Relaxed crystal structures

YPt5Sb (R-3), relaxed in r2SCAN:
{"group": "R-3", "cell": {"a": 5.344, "c": 30.991}, "sites": [["Y", "3a", 0, 0, 0], ["Y", "3b", 0, 0, 0.5], ["Pt", "6c", 0, 0, 0.1662], ["Pt", "6c", 0, 0, 0.3138], ["Pt", "18f", 0.0021, 0.4474, 0.5735], ["Sb", "6c", 0, 0, 0.3948]]}

BaYPt4 (R-3m), relaxed in r2SCAN:
{"group": "R-3m", "cell": {"a": 5.523, "c": 27.284}, "sites": [["Ba", "6c", 0, 0, 0.1857], ["Y", "6c", 0, 0, 0.3117], ["Pt", "3a", 0, 0, 0], ["Pt", "3b", 0, 0, 0.5], ["Pt", "18h", 0.4959, 0.5041, 0.2566]]}

KYPt7 (R-3m), relaxed in r2SCAN:
{"group": "R-3m", "cell": {"a": 5.353, "c": 40.241}, "sites": [["Y", "6c", 0, 0, 0.0548], ["K", "6c", 0, 0, 0.1525], ["Pt", "3b", 0, 0, 0.5], ["Pt", "6c", 0, 0, 0.2785], ["Pt", "6c", 0, 0, 0.3874], ["Pt", "9e", 0.5, 0, 0], ["Pt", "18h", 0.5, 0.5, 0.1092]]}

KYPt4 (R-3m), relaxed in r2SCAN:
{"group": "R-3m", "cell": {"a": 5.463, "c": 26.827}, "sites": [["K", "6c", 0, 0, 0.1817], ["Y", "6c", 0, 0, 0.3081], ["Pt", "3a", 0, 0, 0], ["Pt", "3b", 0, 0, 0.5], ["Pt", "18h", 0.4957, 0.5043, 0.2556]]}

KPt2 (Fd-3m), no spin, relaxed in r2SCAN:
{"group": "Fd-3m", "origin": 2, "cell": {"a": 7.747}, "sites": [["K", "8b", 0.375, 0.375, 0.375], ["Pt", "16c", 0, 0, 0]]}

RbYPt4 (R-3m), relaxed in r2SCAN:
{"group": "R-3m", "cell": {"a": 5.514, "c": 27.139}, "sites": [["Rb", "6c", 0, 0, 0.1819], ["Y", "6c", 0, 0, 0.309], ["Pt", "3a", 0, 0, 0], ["Pt", "3b", 0, 0, 0.5], ["Pt", "18h", 0.4947, 0.5053, 0.2577]]}

RbYPt4 (R-3m), relaxed in PBEsol:
{"group": "R-3m", "cell": {"a": 5.464, "c": 26.877}, "sites": [["Rb", "6c", 0, 0, 0.1823], ["Y", "6c", 0, 0, 0.309], ["Pt", "3a", 0, 0, 0], ["Pt", "3b", 0, 0, 0.5], ["Pt", "18h", 0.4952, 0.5048, 0.2569]]}

KYPt4 (R-3m), relaxed in PBEsol:
{"group": "R-3m", "cell": {"a": 5.423, "c": 26.622}, "sites": [["K", "6c", 0, 0, 0.1821], ["Y", "6c", 0, 0, 0.3083], ["Pt", "3a", 0, 0, 0], ["Pt", "3b", 0, 0, 0.5], ["Pt", "18h", 0.496, 0.504, 0.2552]]}

RbLaYPt6 (P-3m1), relaxed in r2SCAN:
{"group": "P-3m1", "cell": {"a": 5.512, "c": 13.62}, "sites": [["Rb", "2d", "1/3", "2/3", 0.0294], ["Y", "2d", "1/3", "2/3", 0.2799], ["La", "2c", 0, 0, 0.3766], ["Pt", "1a", 0, 0, 0], ["Pt", "2d", "1/3", "2/3", 0.6624], ["Pt", "3f", 0.5, 0, 0.5], ["Pt", "6i", 0.8371, 0.1629, 0.1815]]}

RbK2Y3Pt12 (P-3m1), relaxed in r2SCAN:
{"group": "P-3m1", "cell": {"a": 5.478, "c": 26.937}, "sites": [["Rb", "2d", "1/3", "2/3", 0.0155], ["K", "2c", 0, 0, 0.3195], ["K", "2d", "1/3", "2/3", 0.6506], ["Y", "2d", "1/3", "2/3", 0.1439], ["Y", "2c", 0, 0, 0.1937], ["Y", "2d", "1/3", "2/3", 0.525], ["Pt", "1a", 0, 0, 0], ["Pt", "1b", 0, 0, 0.5], ["Pt", "2d", "1/3", "2/3", 0.8309], ["Pt", "2d", "1/3", "2/3", 0.3345], ["Pt", "6i", 0.8381, 0.1619, 0.0922], ["Pt", "6i", 0.4955, 0.5045, 0.2462], ["Pt", "6i", 0.1711, 0.8289, 0.4228]]}

KYPt4 (P-3m1), relaxed in r2SCAN:
{"group": "P-3m1", "cell": {"a": 5.432, "c": 9.062}, "sites": [["K", "2d", "1/3", "2/3", 0.0499], ["Y", "2d", "1/3", "2/3", 0.4189], ["Pt", "1a", 0, 0, 0], ["Pt", "1b", 0, 0, 0.5], ["Pt", "6i", 0.831, 0.169, 0.2642]]}

KYPt4 (P6/mmm), relaxed in r2SCAN:
{"group": "P6/mmm", "cell": {"a": 4.337, "c": 8.615}, "sites": [["Y", "1a", 0, 0, 0], ["K", "1b", 0, 0, 0.5], ["Pt", "4h", "1/3", "2/3", 0.2106]]}

KY2Pt6 (P-3m1), relaxed in r2SCAN:
{"group": "P-3m1", "cell": {"a": 5.443, "c": 13.379}, "sites": [["K", "2d", "1/3", "2/3", 0.0305], ["Y", "2d", "1/3", "2/3", 0.2846], ["Y", "2c", 0, 0, 0.3773], ["Pt", "1a", 0, 0, 0], ["Pt", "2d", "1/3", "2/3", 0.6627], ["Pt", "3f", 0.5, 0, 0.5], ["Pt", "6i", 0.8372, 0.1628, 0.1796]]}

KLaYPt6 (P-3m1), relaxed in r2SCAN:
{"group": "P-3m1", "cell": {"a": 5.496, "c": 13.427}, "sites": [["K", "2d", "1/3", "2/3", 0.0303], ["La", "2d", "1/3", "2/3", 0.2823], ["Y", "2c", 0, 0, 0.3786], ["Pt", "1a", 0, 0, 0], ["Pt", "2d", "1/3", "2/3", 0.6628], ["Pt", "3f", 0.5, 0, 0.5], ["Pt", "6i", 0.8371, 0.1629, 0.1772]]}

KYPt4 (F-43m), relaxed in r2SCAN:
{"group": "F-43m", "cell": {"a": 7.687}, "sites": [["K", "4a", 0, 0, 0], ["Y", "4c", 0.25, 0.25, 0.25], ["Pt", "16e", 0.625, 0.625, 0.625]]}
